Relaxed point defects in NdZnPO (R-3m)

Each is one defect in a periodic cell, named by the atoms that it adds and removes. Nearby atoms may have rearranged, and its site needn't be the most stable one. Unless it was free, the lattice is the bulk crystal's, which may come from another functional.

Nd in place of one P atom (Nd15O14P13Zn14, charge -4, atomic moments summing to 1.1 μB), loosely relaxed in r2SCAN:
56
Lattice="-9.9466 -3.4456 0 -7.9573 6.8912 0 -1.9893 -1.1485 -10.3764" pbc="T T T"
Zn -14.193 3.331 -10.2
Zn -11.865 -0.008 -9.462
Zn -7.878 0.04 -9.452
Zn -15.915 0.148 -9.489
Zn -9.95 -3.397 -9.434
Zn -4.021 -0.366 -9.139
Zn -10.354 3.615 -9.143
P -13.83 1.271 -8.959
P -7.854 -2.277 -8.897
P -11.975 -2.298 -8.772
P -9.862 1.134 -8.781
P -17.962 1.2 -8.783
P -5.9 1.313 -8.845
Nd -13.168 3.988 -7.888
Nd -9.844 -1.24 -6.716
Nd -13.861 -0.95 -6.656
Nd -15.988 2.296 -6.736
Nd -7.84 2.361 -6.684
Nd -10.026 5.725 -6.655
Nd -5.888 -0.514 -6.559
Nd -11.517 2.067 -6.531
O -9.971 -3.462 -6.065
O -15.886 0.083 -6.068
O -13.775 2.399 -6.063
O -11.783 -0.162 -6.008
O -8.14 0.146 -6.042
O -3.77 0.299 -5.964
O -9.704 3.472 -5.962
O -9.897 -1.172 -4.271
O -13.898 -0.991 -4.265
O -5.995 -1.015 -4.272
O -15.972 2.325 -4.307
O -9.924 5.793 -4.283
O -11.709 2.183 -4.222
O -7.872 2.34 -4.243
Nd -13.865 3.463 -4.04
Nd -9.938 -3.436 -3.683
Nd -7.969 0.051 -3.687
Nd -3.924 0.081 -3.655
Nd -5.941 3.505 -3.679
Nd -11.866 -0.043 -3.621
Nd -9.857 3.512 -3.643
P -12.053 4.55 -2.055
P -13.952 1.188 -1.671
P -7.995 -2.299 -1.633
P -9.881 1.136 -1.602
P -1.996 1.086 -1.602
P -5.936 1.21 -1.605
P -8.021 4.658 -1.546
Zn -6.044 -1.1 -1.099
Zn -11.914 2.242 -1.093
Zn -10.002 -1.19 -0.85
Zn -15.961 2.314 -0.878
Zn -3.876 2.34 -0.897
Zn -7.903 2.407 -0.856
Zn -10.108 5.721 -0.536

Nd in place of one P atom (Nd15O14P13Zn14, charge +3, atomic moments summing to 0.5 μB), loosely relaxed in r2SCAN:
56
Lattice="-9.9466 -3.4456 0 -7.9573 6.8912 0 -1.9893 -1.1485 -10.3764" pbc="T T T"
Zn -15.906 2.289 -9.967
Zn -3.848 -0.26 -9.503
Zn -11.859 0.008 -9.494
Zn -8 0.129 -9.469
Zn -10.082 -3.3 -9.417
Zn -15.901 -0.28 -9.426
Zn -10.089 3.763 -9.442
Nd -13.317 3.691 -9.22
P -7.974 -2.243 -8.764
P -13.944 1.07 -8.756
P -17.827 1.171 -8.769
P -9.988 1.327 -8.767
P -12.011 -2.271 -8.732
P -5.882 0.959 -8.744
Nd -9.917 -1.113 -6.658
Nd -7.905 2.345 -6.657
Nd -13.89 -1.15 -6.647
Nd -15.856 2.323 -6.623
Nd -9.864 5.796 -6.631
Nd -5.986 -1.012 -6.546
Nd -11.77 2.246 -6.537
O -13.745 3.533 -6.277
O -9.868 -3.416 -6.06
O -15.859 0.042 -6.063
O -11.889 0.005 -6.032
O -3.932 -0.009 -6.048
O -7.943 0.064 -6.025
O -9.868 3.504 -6.037
O -13.875 -1.114 -4.285
O -9.877 -1.108 -4.291
O -15.764 2.383 -4.305
O -7.881 2.36 -4.291
O -9.86 5.807 -4.292
O -5.932 -1.104 -4.25
O -11.861 2.34 -4.247
Nd -9.856 -3.386 -3.69
Nd -11.865 0.01 -3.66
Nd -3.898 0.052 -3.68
Nd -13.819 3.511 -3.695
Nd -9.844 3.509 -3.673
Nd -5.894 3.488 -3.691
Nd -7.923 0.074 -3.641
P -11.835 -2.196 -1.658
P -9.843 1.18 -1.604
P -5.897 1.241 -1.604
P -7.89 4.639 -1.609
P -11.808 4.675 -1.586
P -7.84 -2.264 -1.548
P -13.834 1.203 -1.546
Zn -9.734 5.934 -1.09
Zn -15.893 2.293 -0.99
Zn -11.792 2.321 -0.966
Zn -9.875 -1.092 -0.892
Zn -5.858 -1.004 -0.925
Zn -3.882 2.295 -0.888
Zn -7.885 2.376 -0.884

Nd in place of one P atom (Nd15O14P13Zn14, charge +1, atomic moments summing to 0.5 μB), loosely relaxed in r2SCAN:
56
Lattice="-9.9466 -3.4456 0 -7.9573 6.8912 0 -1.9893 -1.1485 -10.3764" pbc="T T T"
Nd -10.421 5.566 -9.979
Zn -13.997 -2.34 -9.788
Zn -7.908 -0.075 -9.49
Zn -9.747 -3.409 -9.362
Zn -11.93 0.003 -9.428
Zn -15.886 0.118 -9.42
Zn -13.383 3.668 -9.345
Zn -10.174 3.095 -9.061
P -7.789 -2.315 -8.757
P -13.845 1.24 -8.768
P -11.938 -2.252 -8.673
P -9.885 0.911 -8.691
P -17.892 1.169 -8.72
P -6.031 1.229 -8.722
Nd -5.994 -1.151 -6.676
Nd -11.936 2.229 -6.65
Nd -15.903 2.274 -6.692
Nd -13.945 -1.172 -6.64
Nd -9.939 -1.189 -6.632
Nd -7.973 2.288 -6.634
Nd -9.938 5.714 -6.552
O -4.013 -0.055 -6.065
O -7.961 -0.02 -6.053
O -13.894 3.431 -6.09
O -9.944 -3.489 -6.046
O -11.948 -0.055 -6.04
O -9.967 3.416 -6.004
O -5.989 3.428 -6.045
O -9.968 -1.197 -4.26
O -6.059 -1.184 -4.322
O -11.986 2.227 -4.302
O -15.965 2.259 -4.31
O -7.993 2.264 -4.278
O -4.035 2.262 -4.288
O -9.984 5.74 -4.23
Nd -9.969 -3.513 -3.67
Nd -4.082 -0.052 -3.702
Nd -11.991 -0.042 -3.693
Nd -7.994 -0.024 -3.686
Nd -13.973 3.392 -3.739
Nd -10.011 3.393 -3.658
Nd -6.033 3.418 -3.674
P -12.166 4.467 -1.802
P -13.956 1.091 -1.604
P -6.071 1.063 -1.613
P -2.121 1.141 -1.609
P -10.013 1.158 -1.59
P -8.035 -2.397 -1.51
P -8.084 4.542 -1.537
Zn -9.939 -1.085 -1.171
Zn -10.375 5.595 -1.088
Zn -4.181 2.273 -0.976
Zn -15.905 2.118 -0.911
Zn -5.994 -1.227 -0.846
Zn -11.997 2.32 -0.849
Zn -7.992 2.263 -0.848

Nd in place of one P atom (Nd15O14P13Zn14, charge +5, atomic moments summing to 0.3 μB), relaxed in r2SCAN:
56
Lattice="-9.9466 -3.4456 0 -7.9573 6.8912 0 -1.9893 -1.1485 -10.3764" pbc="T T T"
Nd -11.922 3.037 -9.846
Zn -14.871 3.074 -9.668
Zn -8.983 3.058 -9.689
Zn -10.032 -3.383 -9.458
Zn -11.924 -0.136 -9.481
Zn -7.955 0.05 -9.485
Zn -4.026 0.178 -9.497
Zn -15.826 -0.013 -9.421
P -11.989 -2.333 -8.678
P -8.088 -2.186 -8.688
P -17.771 1.238 -8.684
P -13.848 1.207 -8.713
P -9.992 1.207 -8.719
P -5.995 1.156 -8.696
Nd -13.94 -1.142 -6.639
Nd -9.975 -1.113 -6.615
Nd -6.018 -1.103 -6.635
Nd -15.886 2.349 -6.593
Nd -7.933 2.353 -6.612
Nd -9.909 5.794 -6.557
Nd -11.936 2.28 -6.456
O -7.975 0.047 -6.054
O -9.955 -3.422 -6.003
O -11.962 0.023 -6.02
O -3.966 -0.032 -6.046
O -15.897 0.055 -6.034
O -13.871 3.499 -6.037
O -9.975 3.513 -6.013
O -13.946 -1.125 -4.286
O -9.958 -1.088 -4.27
O -6.001 -1.098 -4.282
O -15.882 2.366 -4.259
O -7.953 2.355 -4.265
O -11.933 2.309 -4.186
O -9.935 5.787 -4.026
Nd -9.845 -3.334 -3.682
Nd -11.964 -0.01 -3.652
Nd -7.967 0.044 -3.699
Nd -4.079 0.079 -3.719
Nd -9.929 3.413 -3.677
Nd -13.928 3.512 -3.661
Nd -5.95 3.504 -3.693
Zn -9.942 5.903 -1.803
P -7.944 -2.195 -1.603
P -13.959 1.184 -1.56
P -9.944 1.179 -1.559
P -5.942 1.23 -1.612
P -2.002 1.244 -1.509
P -11.963 4.644 -1.518
P -7.919 4.662 -1.52
Zn -7.926 2.26 -1.096
Zn -11.968 2.237 -1.048
Zn -9.922 -1.131 -0.884
Zn -6.052 -0.972 -0.92
Zn -4.008 2.363 -0.855
Zn -15.809 2.496 -0.907

Nd in place of one P atom (Nd15O14P13Zn14, charge -3, atomic moments summing to 0.5 μB), loosely relaxed in r2SCAN:
56
Lattice="-9.9466 -3.4456 0 -7.9573 6.8912 0 -1.9893 -1.1485 -10.3764" pbc="T T T"
Zn -14.276 3.275 -10.136
Zn -9.936 -3.39 -9.453
Zn -11.849 -0.006 -9.466
Zn -15.896 0.146 -9.459
Zn -7.887 0.066 -9.435
Zn -3.985 -0.351 -9.195
Zn -10.3 3.644 -9.224
P -13.804 1.252 -8.867
P -11.952 -2.282 -8.786
P -7.862 -2.247 -8.846
P -17.924 1.214 -8.782
P -9.869 1.17 -8.768
P -5.894 1.321 -8.835
Nd -13.038 4.028 -8.012
Nd -9.904 -1.201 -6.721
Nd -13.894 -1.006 -6.656
Nd -15.966 2.304 -6.712
Nd -7.836 2.314 -6.682
Nd -9.977 5.713 -6.672
Nd -5.818 -0.516 -6.588
Nd -11.626 2.14 -6.562
O -9.934 -3.432 -6.06
O -8.092 0.048 -6.069
O -15.886 0.112 -6.072
O -11.822 -0.08 -6.021
O -3.717 0.268 -5.964
O -13.882 2.909 -6.046
O -9.731 3.44 -5.973
O -9.902 -1.173 -4.289
O -5.997 -1.139 -4.335
O -13.895 -0.998 -4.264
O -15.977 2.311 -4.294
O -7.891 2.304 -4.261
O -9.93 5.748 -4.292
O -11.802 2.205 -4.241
Nd -13.895 3.403 -3.839
Nd -9.963 -3.454 -3.671
Nd -7.943 0.01 -3.716
Nd -3.922 0.074 -3.663
Nd -5.959 3.474 -3.678
Nd -11.87 -0.045 -3.624
Nd -9.864 3.475 -3.648
P -12.023 4.559 -1.98
P -7.985 -2.318 -1.63
P -9.882 1.122 -1.608
P -1.999 1.086 -1.625
P -13.937 1.16 -1.635
P -5.943 1.19 -1.606
P -8.012 4.626 -1.587
Zn -6.055 -1.094 -1.08
Zn -11.901 2.222 -1.059
Zn -10.003 -1.204 -0.868
Zn -15.969 2.273 -0.873
Zn -3.878 2.314 -0.886
Zn -7.913 2.392 -0.857
Zn -10.123 5.697 -0.573

Nd in place of one P atom (Nd15O14P13Zn14, charge -5, atomic moments summing to 0.5 μB), relaxed in r2SCAN:
56
Lattice="-9.9466 -3.4456 0 -7.9573 6.8912 0 -1.9893 -1.1485 -10.3764" pbc="T T T"
Zn -14.025 3.42 -10.267
Zn -9.943 -3.396 -9.462
Zn -15.919 0.156 -9.504
Zn -11.9 -0.006 -9.438
Zn -7.867 0.01 -9.433
Zn -4.074 -0.328 -9.056
Zn -10.295 3.563 -9.123
P -13.861 1.286 -9.004
P -7.831 -2.312 -8.918
P -5.916 1.329 -8.85
P -11.974 -2.288 -8.768
P -9.851 1.109 -8.789
P -17.957 1.203 -8.791
Nd -13.142 3.926 -7.861
Nd -15.974 2.325 -6.757
Nd -9.839 -1.278 -6.73
Nd -7.814 2.361 -6.677
Nd -10.062 5.713 -6.663
Nd -13.887 -0.922 -6.647
Nd -5.923 -0.442 -6.504
Nd -11.448 2.024 -6.511
O -9.992 -3.474 -6.069
O -15.907 0.121 -6.08
O -13.747 2.249 -6.084
O -11.78 -0.222 -6.001
O -8.177 0.154 -6.026
O -3.779 0.324 -5.968
O -9.669 3.481 -5.961
O -9.899 -1.186 -4.263
O -13.904 -0.981 -4.252
O -6.031 -0.955 -4.263
O -15.975 2.337 -4.317
O -9.921 5.813 -4.283
O -11.681 2.154 -4.212
O -7.886 2.356 -4.225
Nd -13.855 3.466 -4.131
Nd -9.938 -3.437 -3.686
Nd -7.996 0.069 -3.672
Nd -3.933 0.075 -3.67
Nd -5.946 3.512 -3.689
Nd -11.871 -0.056 -3.612
Nd -9.883 3.535 -3.645
P -12.14 4.517 -2.114
P -13.966 1.175 -1.695
P -8.014 -2.296 -1.636
P -2.003 1.088 -1.59
P -9.904 1.15 -1.584
P -5.949 1.197 -1.596
P -8.014 4.655 -1.558
Zn -6.045 -1.13 -1.091
Zn -11.956 2.263 -1.101
Zn -15.951 2.31 -0.889
Zn -3.894 2.339 -0.898
Zn -7.907 2.402 -0.858
Zn -10.014 -1.181 -0.836
Zn -9.966 5.796 -0.437

Nd in place of one Zn atom (Nd15O14P14Zn13, charge +1), relaxed in r2SCAN:
56
Lattice="-9.9466 -3.4456 0 -7.9573 6.8912 0 -1.9893 -1.1485 -10.3764" pbc="T T T"
Zn -9.978 -3.452 -9.454
Zn -15.919 0 -9.468
Zn -11.929 0.019 -9.465
Zn -7.948 -0.021 -9.471
Zn -3.981 0.106 -9.428
Zn -14.01 3.402 -9.427
Zn -9.858 3.394 -9.424
P -7.985 -2.295 -8.758
P -13.925 1.136 -8.761
P -9.931 1.134 -8.757
P -5.989 1.163 -8.757
P -11.925 -2.271 -8.749
P -17.891 1.167 -8.744
P -11.92 4.61 -8.707
Nd -5.987 -1.154 -6.691
Nd -13.913 -1.147 -6.704
Nd -9.95 -1.135 -6.695
Nd -15.919 2.281 -6.705
Nd -11.943 2.297 -6.693
Nd -7.943 2.292 -6.698
Nd -9.94 5.745 -6.637
O -9.963 -3.452 -6.069
O -11.935 0.014 -6.089
O -7.955 -0.005 -6.079
O -3.972 -0.022 -6.072
O -13.935 3.434 -6.096
O -5.953 3.431 -6.092
O -9.942 3.457 -6.07
O -13.904 -1.163 -4.336
O -5.984 -1.157 -4.332
O -9.95 -1.14 -4.331
O -15.939 2.281 -4.338
O -11.94 2.32 -4.33
O -7.95 2.29 -4.333
O -9.943 5.743 -4.156
Nd -9.896 -3.409 -3.741
Nd -11.934 0.032 -3.72
Nd -7.962 -0.003 -3.708
Nd -4.04 0.018 -3.739
Nd -13.963 3.427 -3.725
Nd -9.935 3.379 -3.738
Nd -5.934 3.418 -3.728
P -8.024 -2.299 -1.631
P -11.962 -2.021 -1.621
P -13.914 1.147 -1.635
P -5.953 1.087 -1.644
P -9.913 1.178 -1.638
P -7.697 4.448 -1.62
P -12.168 4.458 -1.627
Nd -9.928 5.742 -1.01
Zn -6.074 -1.153 -0.898
Zn -9.915 -1.066 -0.894
Zn -11.928 2.197 -0.899
Zn -7.905 2.202 -0.903
Zn -15.816 2.347 -0.89
Zn -4.071 2.346 -0.9

Zn in place of one O atom (Nd14O13P14Zn15, charge -2), loosely relaxed in r2SCAN:
56
Lattice="-9.9466 -3.4456 0 -7.9573 6.8912 0 -1.9893 -1.1485 -10.3764" pbc="T T T"
Zn -3.986 0.003 -9.472
Zn -13.922 3.437 -9.468
Zn -9.942 -3.446 -9.407
Zn -15.932 0.007 -9.434
Zn -11.946 -0.036 -9.417
Zn -7.973 0.002 -9.426
Zn -9.943 3.446 -9.45
P -5.977 1.158 -8.756
P -11.94 -2.318 -8.69
P -7.951 -2.29 -8.741
P -13.93 1.143 -8.742
P -17.911 1.164 -8.703
P -9.957 1.152 -8.739
P -11.925 4.61 -8.734
Nd -13.915 -1.154 -6.677
Nd -6 -1.17 -6.699
Nd -9.972 -1.131 -6.678
Nd -15.886 2.285 -6.687
Nd -11.942 2.29 -6.691
Nd -7.936 2.305 -6.676
Nd -9.944 5.736 -6.58
O -9.766 -3.363 -6.082
O -11.96 0.013 -6.085
O -7.965 0.016 -6.074
O -4.156 0.056 -6.077
O -9.949 3.313 -6.065
O -13.892 3.435 -6.082
O -5.974 3.45 -6.077
O -6.099 -1.204 -4.324
O -14.019 -1.027 -4.317
O -9.917 -1.018 -4.313
O -11.989 2.163 -4.312
O -7.894 2.227 -4.3
O -15.755 2.301 -4.323
Zn -9.939 5.79 -3.871
Nd -9.605 -3.245 -3.73
Nd -11.984 -0.102 -3.7
Nd -7.963 0.01 -3.668
Nd -4.323 0.183 -3.725
Nd -9.959 3.115 -3.703
Nd -13.819 3.459 -3.7
Nd -6.039 3.53 -3.692
P -13.928 1.142 -1.582
P -1.985 1.117 -1.604
P -11.909 4.589 -1.579
P -7.965 4.606 -1.574
P -7.896 -2.292 -1.518
P -9.963 1.084 -1.525
P -6.008 1.181 -1.539
Zn -9.942 -1.205 -0.88
Zn -5.914 -1.131 -0.886
Zn -15.913 2.286 -0.887
Zn -11.943 2.301 -0.891
Zn -7.99 2.324 -0.884
Zn -3.963 2.299 -0.899
Zn -9.936 5.742 -0.919

Zn in place of one O atom (Nd14O13P14Zn15, charge -4), relaxed in r2SCAN:
56
Lattice="-9.9466 -3.4456 0 -7.9573 6.8912 0 -1.9893 -1.1485 -10.3764" pbc="T T T"
Zn -4.022 -0.077 -9.451
Zn -13.887 3.46 -9.48
Zn -10.033 3.472 -9.472
Zn -9.941 -3.439 -9.373
Zn -15.912 -0.006 -9.415
Zn -11.945 -0.017 -9.395
Zn -7.983 -0.003 -9.413
P -11.95 -2.294 -8.674
P -7.952 -2.291 -8.743
P -17.901 1.145 -8.704
P -13.929 1.143 -8.726
P -9.96 1.156 -8.74
P -5.992 1.15 -8.747
P -11.976 4.58 -8.65
Nd -10.013 5.677 -6.902
Nd -13.902 -1.164 -6.627
Nd -6.022 -1.194 -6.641
Nd -9.982 -1.101 -6.635
Nd -15.886 2.269 -6.628
Nd -11.958 2.299 -6.637
Nd -7.918 2.31 -6.635
O -4.333 0.144 -6.065
O -9.943 3.139 -6.092
O -9.516 -3.197 -6.039
O -11.97 0.028 -6.034
O -7.971 0.022 -6.042
O -13.924 3.41 -6.025
O -5.938 3.431 -6.038
O -6.108 -1.209 -4.262
O -9.917 -0.993 -4.252
O -11.982 2.172 -4.253
O -7.883 2.219 -4.265
Zn -9.904 5.786 -4.31
O -14.009 -1.041 -4.246
O -15.755 2.286 -4.241
Nd -9.698 -3.291 -3.706
Nd -11.979 -0.099 -3.657
Nd -4.189 0.101 -3.702
Nd -9.948 3.241 -3.708
Nd -13.82 3.461 -3.652
Nd -6.037 3.517 -3.659
Nd -7.962 0.017 -3.645
Zn -9.917 5.77 -1.858
P -5.991 1.153 -1.559
P -7.927 -2.293 -1.5
P -13.916 1.15 -1.549
P -9.948 1.112 -1.529
P -1.995 1.185 -1.483
P -11.936 4.575 -1.529
P -7.917 4.58 -1.5
Zn -5.929 -1.138 -0.851
Zn -15.898 2.291 -0.861
Zn -11.929 2.295 -0.878
Zn -7.964 2.298 -0.859
Zn -3.992 2.308 -0.872
Zn -9.943 -1.168 -0.845

Zn in place of one O atom (Nd14O13P14Zn15, charge +1, atomic moments summing to 0.5 μB), relaxed in r2SCAN:
56
Lattice="-9.9466 -3.4456 0 -7.9573 6.8912 0 -1.9893 -1.1485 -10.3764" pbc="T T T"
Zn -9.94 -3.442 -9.484
Zn -15.923 0.001 -9.499
Zn -11.942 -0.018 -9.479
Zn -7.967 0.015 -9.483
Zn -3.981 0.03 -9.469
Zn -13.937 3.444 -9.473
Zn -9.939 3.444 -9.462
P -11.93 -2.312 -8.78
P -7.949 -2.279 -8.819
P -17.915 1.162 -8.807
P -13.923 1.162 -8.81
P -9.954 1.165 -8.807
P -5.969 1.154 -8.801
P -11.925 4.612 -8.675
Nd -15.897 2.306 -6.751
Nd -13.925 -1.14 -6.74
Nd -9.956 -1.138 -6.733
Nd -5.983 -1.143 -6.717
Nd -11.949 2.268 -6.727
Nd -7.938 2.296 -6.735
Nd -9.935 5.743 -6.697
O -9.957 -3.468 -6.059
O -15.904 0.033 -6.137
O -11.951 -0.036 -6.127
O -7.957 -0.001 -6.133
O -13.918 3.465 -6.126
O -9.951 3.469 -6.073
O -3.942 -0.018 -6.039
O -13.966 -1.081 -4.37
O -9.944 -1.148 -4.367
O -6.037 -1.141 -4.356
O -12.054 2.227 -4.374
O -15.829 2.319 -4.377
O -7.822 2.285 -4.375
Nd -9.943 2.977 -3.778
Nd -5.961 3.511 -3.752
Nd -9.671 -3.296 -3.725
Nd -11.932 -0.034 -3.745
Nd -7.999 0.026 -3.74
Nd -4.257 0.177 -3.722
Nd -13.888 3.463 -3.741
Zn -9.949 5.606 -3.023
P -1.993 1.078 -1.656
P -11.878 4.62 -1.665
P -8.027 4.623 -1.674
P -7.903 -2.288 -1.625
P -13.924 1.148 -1.637
P -9.966 1.065 -1.583
P -6.014 1.203 -1.631
Zn -5.933 -1.092 -0.953
Zn -15.915 2.301 -0.955
Zn -11.929 2.296 -0.956
Zn -8.01 2.315 -0.958
Zn -3.979 2.303 -0.952
Zn -9.937 -1.215 -0.938
Zn -9.939 5.774 -0.601

Zn in place of one O atom (Nd14O13P14Zn15, charge -1, atomic moments summing to 0.5 μB), loosely relaxed in r2SCAN:
56
Lattice="-9.9466 -3.4456 0 -7.9573 6.8912 0 -1.9893 -1.1485 -10.3764" pbc="T T T"
Zn -13.943 3.443 -9.465
Zn -9.979 3.473 -9.485
Zn -9.938 -3.437 -9.412
Zn -15.941 0.01 -9.448
Zn -11.953 -0.04 -9.421
Zn -7.968 0.013 -9.437
Zn -3.989 0.033 -9.447
P -9.962 1.177 -8.789
P -11.935 -2.323 -8.682
P -7.95 -2.272 -8.729
P -13.941 1.147 -8.749
P -17.933 1.16 -8.741
P -5.981 1.164 -8.733
P -11.938 4.623 -8.731
Nd -13.929 -1.167 -6.68
Nd -9.957 -1.119 -6.697
Nd -5.965 -1.145 -6.679
Nd -15.884 2.304 -6.703
Nd -11.974 2.267 -6.723
Nd -7.931 2.287 -6.701
Nd -9.909 5.708 -6.524
O -9.848 -3.38 -6.078
O -11.974 -0.014 -6.086
O -7.946 0.008 -6.08
O -9.977 3.319 -6.084
O -13.904 3.467 -6.088
O -5.972 3.459 -6.087
O -3.992 -0.007 -6.022
O -6.02 -1.151 -4.308
O -13.992 -1.094 -4.315
O -9.956 -1.047 -4.334
O -12.061 2.18 -4.347
O -7.856 2.224 -4.331
O -15.773 2.295 -4.339
Nd -9.978 2.955 -3.764
Nd -9.599 -3.219 -3.734
Nd -11.982 -0.067 -3.691
Nd -7.95 0.007 -3.676
Nd -13.863 3.479 -3.696
Nd -6.011 3.514 -3.712
Nd -4.173 0.118 -3.647
Zn -9.782 5.59 -3.601
P -8.046 4.658 -1.692
P -13.954 1.166 -1.584
P -6.005 1.2 -1.56
P -1.995 1.168 -1.578
P -11.921 4.607 -1.588
P -7.903 -2.271 -1.525
P -9.968 1.076 -1.51
Zn -9.942 -1.202 -0.866
Zn -5.927 -1.115 -0.876
Zn -15.957 2.306 -0.913
Zn -11.949 2.312 -0.9
Zn -3.969 2.332 -0.891
Zn -8.013 2.356 -0.936
Zn -9.987 5.802 -0.841

Zn in place of one O atom (Nd14O13P14Zn15, charge -3, atomic moments summing to 0.6 μB), relaxed in r2SCAN:
56
Lattice="-9.9466 -3.4456 0 -7.9573 6.8912 0 -1.9893 -1.1485 -10.3764" pbc="T T T"
Zn -4.005 -0.063 -9.467
Zn -13.881 3.466 -9.464
Zn -10.013 3.479 -9.46
Zn -9.934 -3.437 -9.38
Zn -15.917 0 -9.422
Zn -11.946 -0.022 -9.399
Zn -7.978 0.005 -9.41
P -11.946 -2.303 -8.686
P -7.948 -2.285 -8.733
P -13.929 1.146 -8.731
P -17.904 1.153 -8.705
P -9.96 1.161 -8.737
P -5.98 1.154 -8.75
P -11.947 4.6 -8.654
Nd -9.98 5.708 -6.782
Nd -5.997 -1.182 -6.663
Nd -9.973 -1.113 -6.655
Nd -15.89 2.281 -6.651
Nd -11.952 2.3 -6.659
Nd -7.928 2.307 -6.651
Nd -13.911 -1.16 -6.645
O -9.647 -3.277 -6.076
O -11.967 0.017 -6.055
O -7.963 0.018 -6.053
O -4.231 0.098 -6.069
O -9.947 3.208 -6.075
O -5.955 3.439 -6.054
O -13.916 3.423 -6.042
O -6.089 -1.2 -4.284
O -14.018 -1.041 -4.273
O -9.915 -1.008 -4.28
O -11.988 2.17 -4.276
O -7.885 2.216 -4.277
O -15.762 2.301 -4.275
Zn -9.909 5.764 -4.162
Nd -9.666 -3.273 -3.721
Nd -11.983 -0.101 -3.678
Nd -7.958 0.01 -3.655
Nd -4.234 0.135 -3.699
Nd -9.952 3.167 -3.702
Nd -13.824 3.459 -3.67
Nd -6.041 3.527 -3.675
P -13.926 1.149 -1.565
P -6.002 1.172 -1.55
Zn -9.941 5.745 -1.605
P -7.911 -2.289 -1.509
P -9.956 1.091 -1.528
P -1.995 1.174 -1.531
P -11.954 4.571 -1.527
P -7.928 4.584 -1.521
Zn -15.9 2.303 -0.86
Zn -11.931 2.288 -0.875
Zn -7.984 2.302 -0.853
Zn -3.99 2.311 -0.879
Zn -9.933 -1.191 -0.85
Zn -5.934 -1.117 -0.844

Zn in place of one P atom (Nd14O14P13Zn15, charge +3), relaxed in r2SCAN:
56
Lattice="-9.9466 -3.4456 0 -7.9573 6.8912 0 -1.9893 -1.1485 -10.3764" pbc="T T T"
Zn -14.246 3.276 -9.561
Zn -9.662 3.273 -9.553
Zn -9.954 -3.454 -9.486
Zn -15.89 -0.003 -9.483
Zn -11.936 -0.011 -9.503
Zn -7.971 0.019 -9.493
Zn -3.99 0.281 -9.539
Zn -11.931 4.578 -9.166
P -11.935 -2.322 -8.739
P -7.976 -2.251 -8.745
P -13.889 1.135 -8.744
P -9.987 1.134 -8.744
P -5.984 1.135 -8.738
P -17.892 1.152 -8.736
Nd -13.933 -1.172 -6.667
Nd -15.892 2.288 -6.663
Nd -7.966 2.313 -6.661
Nd -9.952 -1.155 -6.643
Nd -6.03 -1.124 -6.634
Nd -11.942 2.238 -6.635
Nd -9.898 5.771 -6.597
O -3.983 -0.062 -6.087
O -11.943 -0.009 -6.054
O -7.967 0.009 -6.05
O -5.963 3.44 -6.063
O -13.885 3.466 -6.092
O -9.993 3.473 -6.089
O -9.929 -3.457 -6.046
O -13.929 -1.177 -4.305
O -9.956 -1.153 -4.289
O -5.983 -1.145 -4.29
O -15.888 2.302 -4.305
O -11.943 2.275 -4.287
O -7.971 2.325 -4.305
O -9.927 5.75 -4.228
Nd -9.89 -3.422 -3.69
Nd -11.946 -0.016 -3.686
Nd -7.971 0.013 -3.678
Nd -4.016 0.002 -3.713
Nd -13.923 3.442 -3.705
Nd -9.959 3.405 -3.717
Nd -5.954 3.436 -3.71
P -7.937 -2.297 -1.612
P -13.921 1.146 -1.601
P -9.949 1.12 -1.623
P -5.979 1.159 -1.623
P -1.995 1.148 -1.539
P -11.935 4.585 -1.54
P -7.944 4.587 -1.541
Zn -9.935 5.746 -1.368
Zn -9.893 -1.143 -0.927
Zn -5.999 -1.096 -0.945
Zn -11.911 2.243 -0.945
Zn -7.981 2.248 -0.943
Zn -15.862 2.337 -0.925
Zn -4.029 2.319 -0.926

Zn in place of one Nd atom (Nd13O14P14Zn15, charge -2, atomic moments summing to 0.6 μB), loosely relaxed in r2SCAN:
56
Lattice="-9.9466 -3.4456 0 -7.9573 6.8912 0 -1.9893 -1.1485 -10.3764" pbc="T T T"
Zn -15.945 0.018 -9.476
Zn -11.945 -0.027 -9.479
Zn -7.961 0 -9.48
Zn -13.895 3.464 -9.478
Zn -9.98 -3.465 -9.406
Zn -3.956 -0.01 -9.406
Zn -9.949 3.479 -9.406
P -11.935 -2.292 -8.753
P -7.954 -2.292 -8.809
P -17.904 1.156 -8.755
P -13.925 1.158 -8.808
P -9.948 1.159 -8.81
P -5.97 1.157 -8.795
P -11.925 4.611 -8.74
Nd -13.904 -1.168 -6.695
Nd -5.952 -1.157 -6.695
Nd -9.951 -1.14 -6.688
Nd -15.937 2.293 -6.698
Nd -11.93 2.312 -6.692
Nd -7.969 2.313 -6.698
Zn -10.12 5.815 -6.485
O -11.945 0.012 -6.078
O -7.946 0.003 -6.089
O -13.941 3.439 -6.081
O -5.948 3.427 -6.075
O -9.727 -3.306 -6.018
O -4.103 0.062 -6.034
O -9.95 3.213 -6.026
O -9.951 5.75 -4.353
O -5.987 -1.164 -4.309
O -13.907 -1.134 -4.308
O -9.964 -1.107 -4.3
O -15.909 2.263 -4.304
O -11.984 2.301 -4.305
O -7.916 2.291 -4.308
Nd -9.948 3.447 -3.757
Nd -9.952 -3.445 -3.743
Nd -11.935 0.012 -3.703
Nd -7.969 -0.005 -3.714
Nd -3.968 -0.009 -3.72
Nd -13.949 3.442 -3.704
Nd -5.956 3.445 -3.696
P -9.941 1.155 -1.659
P -11.936 4.585 -1.664
P -7.971 -2.308 -1.624
P -13.92 1.135 -1.645
P -5.967 1.135 -1.644
P -1.983 1.136 -1.624
P -7.962 4.6 -1.637
Zn -5.969 -1.168 -0.932
Zn -9.949 -1.132 -0.893
Zn -15.912 2.287 -0.892
Zn -11.93 2.297 -0.94
Zn -7.956 2.319 -0.936
Zn -3.961 2.287 -0.928
Zn -9.95 5.735 -0.896
